Relaxed structures from a DFT study of SiClI adsorbed on Si-terminated C54-TiSi2(111)

They can include metastable forms and reference structures, such as a clean host or a free molecule. Learned potentials proposed many of the starting structures, and made any amorphous part.

A slab (ClISi49Ti24), relaxed in rev-vdW-DF2 with the first 30 atoms held:
75
Lattice="11.8869 0 0 -3.2621 11.4608 0 0 0 22.5" pbc="T T F"
Si 0.07 2.651 6
Si 6.014 2.651 6
Si 2.945 6.471 6
Si 8.889 6.471 6
Si -0.123 10.292 6
Si 5.82 10.292 6
Si 3.042 1.896 6.934
Si 8.986 1.896 6.934
Si -0.026 5.716 6.934
Si 5.917 5.716 6.934
Si 2.849 9.536 6.934
Si 8.792 9.536 6.934
Ti 5.072 0.384 7.256
Ti 11.016 0.384 7.256
Ti 2.004 4.204 7.256
Ti 7.947 4.204 7.256
Ti -1.065 8.024 7.256
Ti 4.879 8.024 7.256
Ti -0.968 3.448 8.19
Ti 4.975 3.448 8.19
Ti 1.907 7.269 8.19
Ti 7.85 7.269 8.19
Ti -1.162 11.089 8.19
Ti 4.782 11.089 8.19
Si 1.062 1.936 8.512
Si 7.005 1.936 8.512
Si 3.937 5.757 8.512
Si 9.88 5.757 8.512
Si 0.868 9.577 8.512
Si 6.812 9.577 8.512
Si 9.922 1.231 9.44
Si 3.998 1.217 9.454
Si 0.926 5.029 9.457
Si 6.867 5.032 9.456
Si -2.137 8.846 9.456
Si 3.794 8.844 9.456
Si 2.92 3.456 9.731
Si 8.861 3.467 9.733
Si -0.142 7.273 9.734
Si 5.788 7.271 9.729
Si 2.732 11.1 9.734
Si 8.651 11.088 9.723
Si -0.059 2.695 10.538
Si 5.89 2.701 10.541
Si 2.818 6.517 10.545
Si 8.769 6.513 10.543
Si -0.209 10.358 10.525
Si 5.698 10.354 10.521
Ti 1.999 1.184 11.124
Ti 7.934 1.189 11.144
Ti -1.077 5.005 11.133
Ti 4.867 5.006 11.125
Ti 1.797 8.824 11.142
Ti 7.733 8.815 11.107
Ti 4.923 0.464 11.887
Ti 10.871 0.451 11.94
Ti 1.859 4.269 11.893
Ti 7.798 4.272 11.899
Ti -1.194 8.08 11.896
Ti 4.729 8.088 11.9
Si -2.316 10.357 12.224
Si 3.8 2.756 12.277
Si 9.759 2.764 12.252
Si 0.749 6.564 12.265
Si 6.683 6.574 12.252
Si 3.608 10.405 12.263
Si 0.213 2.61 12.91
Si 6.136 2.62 12.9
Si 3.081 6.427 12.909
Si 9.009 6.464 12.906
Si 5.925 10.235 12.863
Si 0.003 10.265 12.895
Si 8.265 11.21 14.231
Cl 7.926 9.489 15.394
I 1.007 1.118 15.854

A slab (ClISi49Ti24), relaxed in rev-vdW-DF2 with the first 30 atoms held:
75
Lattice="11.8869 0 0 -3.2621 11.4608 0 0 0 22.5" pbc="T T F"
Si 0.07 2.651 6
Si 6.014 2.651 6
Si 2.945 6.471 6
Si 8.889 6.471 6
Si -0.123 10.292 6
Si 5.82 10.292 6
Si 3.042 1.896 6.934
Si 8.986 1.896 6.934
Si -0.026 5.716 6.934
Si 5.917 5.716 6.934
Si 2.849 9.536 6.934
Si 8.792 9.536 6.934
Ti 5.072 0.384 7.256
Ti 11.016 0.384 7.256
Ti 2.004 4.204 7.256
Ti 7.947 4.204 7.256
Ti -1.065 8.024 7.256
Ti 4.879 8.024 7.256
Ti -0.968 3.448 8.19
Ti 4.975 3.448 8.19
Ti 1.907 7.269 8.19
Ti 7.85 7.269 8.19
Ti -1.162 11.089 8.19
Ti 4.782 11.089 8.19
Si 1.062 1.936 8.512
Si 7.005 1.936 8.512
Si 3.937 5.757 8.512
Si 9.88 5.757 8.512
Si 0.868 9.577 8.512
Si 6.812 9.577 8.512
Si 3.784 8.872 9.439
Si 3.991 1.212 9.454
Si 9.939 1.209 9.457
Si 0.92 5.025 9.456
Si 6.875 5.026 9.456
Si -2.14 8.857 9.455
Si 2.913 3.451 9.726
Si 8.871 3.453 9.734
Si -0.143 7.28 9.733
Si 5.776 7.269 9.728
Si 2.723 11.108 9.734
Si 8.67 11.096 9.731
Si -0.056 2.698 10.544
Si 5.894 2.692 10.543
Si 2.824 6.539 10.528
Si 8.801 6.536 10.524
Si -0.248 10.343 10.541
Si 5.694 10.333 10.532
Ti 1.992 1.186 11.124
Ti 7.936 1.184 11.135
Ti -1.076 5.006 11.143
Ti 4.858 4.995 11.103
Ti 1.794 8.832 11.137
Ti 7.75 8.823 11.128
Ti 10.875 0.449 11.893
Ti 4.916 0.456 11.898
Ti 1.852 4.267 11.897
Ti 7.818 4.257 11.894
Ti -1.208 8.102 11.889
Ti 4.73 8.097 11.946
Si 3.808 2.757 12.245
Si 6.689 6.529 12.242
Si 9.762 2.744 12.263
Si 0.752 6.586 12.262
Si -2.336 10.394 12.278
Si 3.601 10.407 12.251
Si 0.207 2.606 12.909
Si 6.13 2.65 12.907
Si 3.075 6.392 12.88
Si 9.015 6.444 12.891
Si 0.001 10.259 12.9
Si 5.94 10.276 12.89
Si 5.434 7.445 14.242
Cl 6.678 8.506 15.576
I 4.886 5.441 15.663

A slab (ClISi49Ti24), relaxed in rev-vdW-DF2 with the first 30 atoms held:
75
Lattice="11.8869 0 0 -3.2621 11.4608 0 0 0 22.5" pbc="T T F"
Si 0.07 2.651 6
Si 6.014 2.651 6
Si 2.945 6.471 6
Si 8.889 6.471 6
Si -0.123 10.292 6
Si 5.82 10.292 6
Si 3.042 1.896 6.934
Si 8.986 1.896 6.934
Si -0.026 5.716 6.934
Si 5.917 5.716 6.934
Si 2.849 9.536 6.934
Si 8.792 9.536 6.934
Ti 5.072 0.384 7.256
Ti 11.016 0.384 7.256
Ti 2.004 4.204 7.256
Ti 7.947 4.204 7.256
Ti -1.065 8.024 7.256
Ti 4.879 8.024 7.256
Ti -0.968 3.448 8.19
Ti 4.975 3.448 8.19
Ti 1.907 7.269 8.19
Ti 7.85 7.269 8.19
Ti -1.162 11.089 8.19
Ti 4.782 11.089 8.19
Si 1.062 1.936 8.512
Si 7.005 1.936 8.512
Si 3.937 5.757 8.512
Si 9.88 5.757 8.512
Si 0.868 9.577 8.512
Si 6.812 9.577 8.512
Si 6.893 5.014 9.436
Si -2.161 8.853 9.444
Si 3.99 1.2 9.454
Si 9.942 1.197 9.456
Si 0.927 5.034 9.461
Si 3.797 8.848 9.47
Si 8.871 3.439 9.723
Si 2.911 3.46 9.717
Si -0.17 7.286 9.727
Si 5.802 7.255 9.723
Si 2.731 11.092 9.729
Si 8.67 11.1 9.732
Si 5.908 2.681 10.541
Si 8.776 6.545 10.548
Si -0.289 10.331 10.542
Si 5.679 10.306 10.546
Si -0.064 2.697 10.553
Si 2.85 6.54 10.634
Ti 1.982 1.192 11.125
Ti 7.945 1.178 11.124
Ti -1.075 5.012 11.145
Ti 4.918 4.994 11.102
Ti 1.753 8.848 11.093
Ti 7.744 8.822 11.122
Ti 4.959 0.446 11.885
Ti 10.859 0.431 11.898
Ti 1.888 4.228 11.921
Ti 7.83 4.232 11.887
Ti 4.763 8.034 11.898
Ti -1.232 8.071 11.955
Si 3.862 2.718 12.179
Si 9.787 2.731 12.247
Si 0.918 6.605 12.178
Si -2.322 10.4 12.247
Si 6.789 6.558 12.25
Si 3.606 10.367 12.301
Si 0.219 2.593 12.923
Si 6.182 2.606 12.915
Si 9.102 6.242 12.914
Si 5.959 10.235 12.91
Si 0.012 10.317 12.896
Si 3.507 5.927 13.026
Si 2.616 8.087 13.377
I -1.499 7.479 14.892
Cl 2.297 8.623 15.364

A slab (ClISi49Ti24), relaxed in rev-vdW-DF2 with the first 30 atoms held:
75
Lattice="11.8869 0 0 -3.2621 11.4608 0 0 0 22.5" pbc="T T F"
Si 0.07 2.651 6
Si 6.014 2.651 6
Si 2.945 6.471 6
Si 8.889 6.471 6
Si -0.123 10.292 6
Si 5.82 10.292 6
Si 3.042 1.896 6.934
Si 8.986 1.896 6.934
Si -0.026 5.716 6.934
Si 5.917 5.716 6.934
Si 2.849 9.536 6.934
Si 8.792 9.536 6.934
Ti 5.072 0.384 7.256
Ti 11.016 0.384 7.256
Ti 2.004 4.204 7.256
Ti 7.947 4.204 7.256
Ti -1.065 8.024 7.256
Ti 4.879 8.024 7.256
Ti -0.968 3.448 8.19
Ti 4.975 3.448 8.19
Ti 1.907 7.269 8.19
Ti 7.85 7.269 8.19
Ti -1.162 11.089 8.19
Ti 4.782 11.089 8.19
Si 1.062 1.936 8.512
Si 7.005 1.936 8.512
Si 3.937 5.757 8.512
Si 9.88 5.757 8.512
Si 0.868 9.577 8.512
Si 6.812 9.577 8.512
Si 4.017 1.203 9.441
Si 6.851 5.037 9.443
Si 9.946 1.216 9.477
Si 0.922 5.033 9.468
Si -2.15 8.848 9.456
Si 3.804 8.842 9.456
Si 2.926 3.435 9.72
Si 8.825 3.464 9.738
Si -0.143 7.279 9.726
Si 5.792 7.278 9.737
Si 2.735 11.083 9.729
Si 8.661 11.098 9.718
Si 5.908 2.703 10.512
Si 2.813 6.494 10.538
Si 8.733 6.524 10.535
Si -0.231 10.317 10.531
Si 5.687 10.339 10.538
Si -0.017 2.727 10.61
Ti 2.02 1.153 11.078
Ti 7.938 1.176 11.137
Ti -1.125 5.029 11.118
Ti 4.872 4.982 11.14
Ti 1.81 8.826 11.127
Ti 7.725 8.831 11.131
Ti 4.93 0.431 11.878
Ti 10.905 0.445 11.912
Ti 1.884 4.249 11.867
Ti -1.181 8.095 11.88
Ti 4.729 8.081 11.898
Ti 7.786 4.245 11.973
Si -2.306 10.354 12.195
Si 3.752 2.686 12.28
Si 9.899 2.793 12.349
Si 0.745 6.574 12.27
Si 6.685 6.569 12.27
Si 3.63 10.392 12.261
Si 6.053 2.598 12.855
Si 3.095 6.416 12.898
Si 9.023 6.484 12.885
Si 0.019 10.252 12.898
Si 5.953 10.28 12.898
Si 0.587 2.195 12.997
Si -0.209 4.406 13.392
Cl 8.709 3.359 14.282
I -0.189 5.141 15.763

A slab (ClISi49Ti24), relaxed in rev-vdW-DF2 with the first 30 atoms held:
75
Lattice="11.8869 0 0 -3.2621 11.4608 0 0 0 22.5" pbc="T T F"
Si 0.07 2.651 6
Si 6.014 2.651 6
Si 2.945 6.471 6
Si 8.889 6.471 6
Si -0.123 10.292 6
Si 5.82 10.292 6
Si 3.042 1.896 6.934
Si 8.986 1.896 6.934
Si -0.026 5.716 6.934
Si 5.917 5.716 6.934
Si 2.849 9.536 6.934
Si 8.792 9.536 6.934
Ti 5.072 0.384 7.256
Ti 11.016 0.384 7.256
Ti 2.004 4.204 7.256
Ti 7.947 4.204 7.256
Ti -1.065 8.024 7.256
Ti 4.879 8.024 7.256
Ti -0.968 3.448 8.19
Ti 4.975 3.448 8.19
Ti 1.907 7.269 8.19
Ti 7.85 7.269 8.19
Ti -1.162 11.089 8.19
Ti 4.782 11.089 8.19
Si 1.062 1.936 8.512
Si 7.005 1.936 8.512
Si 3.937 5.757 8.512
Si 9.88 5.757 8.512
Si 0.868 9.577 8.512
Si 6.812 9.577 8.512
Si 9.927 1.211 9.445
Si 3.998 1.206 9.458
Si 0.928 5.03 9.463
Si 6.869 5.039 9.455
Si 3.793 8.843 9.454
Si -2.139 8.85 9.458
Si 2.92 3.447 9.727
Si 8.852 3.46 9.737
Si -0.146 7.274 9.739
Si 5.791 7.28 9.73
Si 2.726 11.094 9.727
Si 8.674 11.089 9.741
Si -0.072 2.692 10.521
Si 5.889 2.711 10.546
Si 2.821 6.525 10.546
Si 8.775 6.521 10.543
Si -0.244 10.34 10.534
Si 5.699 10.36 10.527
Ti 1.988 1.185 11.127
Ti 7.92 1.182 11.1
Ti -1.075 5.002 11.148
Ti 4.861 5.009 11.12
Ti 1.796 8.828 11.135
Ti 7.737 8.826 11.124
Ti 4.937 0.454 11.892
Ti 10.855 0.452 11.928
Ti 1.882 4.285 11.881
Ti 7.8 4.275 11.903
Ti -1.204 8.094 11.901
Ti 4.731 8.079 11.908
Si 6.686 6.565 12.244
Si 3.648 10.409 12.231
Si 3.821 2.752 12.261
Si 0.748 6.576 12.263
Si -2.348 10.391 12.288
Si 9.721 2.755 12.351
Si 0.282 2.62 12.864
Si 6.169 2.597 12.906
Si 3.083 6.433 12.914
Si 9.014 6.453 12.907
Si 5.995 10.15 12.864
Si -0.004 10.267 12.891
Si 10.02 1.006 14.223
Cl 8.235 0.861 15.327
I -0.298 1.85 16.041
